Relaxed structures from a DFT study of rock-salt MgO; (001) film clamped to the lattice of VN

They can include metastable forms, forms that only their symmetry keeps from distorting, and reference structures, such as a clean host or a free molecule. Many lattices were held, and may come from another functional. Learned potentials proposed many of the starting structures, and made any amorphous part.

A crystal, started in the rock salt structure (MgO), relaxed in PBEsol while clamped as a (001) film:
{"group": "I4/mmm", "cell": {"a": 2.881, "c": 4.303}, "sites": [["Mg", "2b", 0, 0, 0.5], ["O", "2a", 0, 0, 0]]}

A crystal, started in the rock salt structure (MgO), relaxed in r2SCAN+rVV10 while clamped as a (001) film:
{"group": "I4/mmm", "cell": {"a": 2.896, "c": 4.244}, "sites": [["Mg", "2b", 0, 0, 0.5], ["O", "2a", 0, 0, 0]]}

A crystal, started in the rock salt structure (MgO), relaxed in LDA while clamped as a (001) film:
{"group": "I4/mmm", "cell": {"a": 2.86, "c": 4.235}, "sites": [["Mg", "2b", 0, 0, 0.5], ["O", "2a", 0, 0, 0]]}
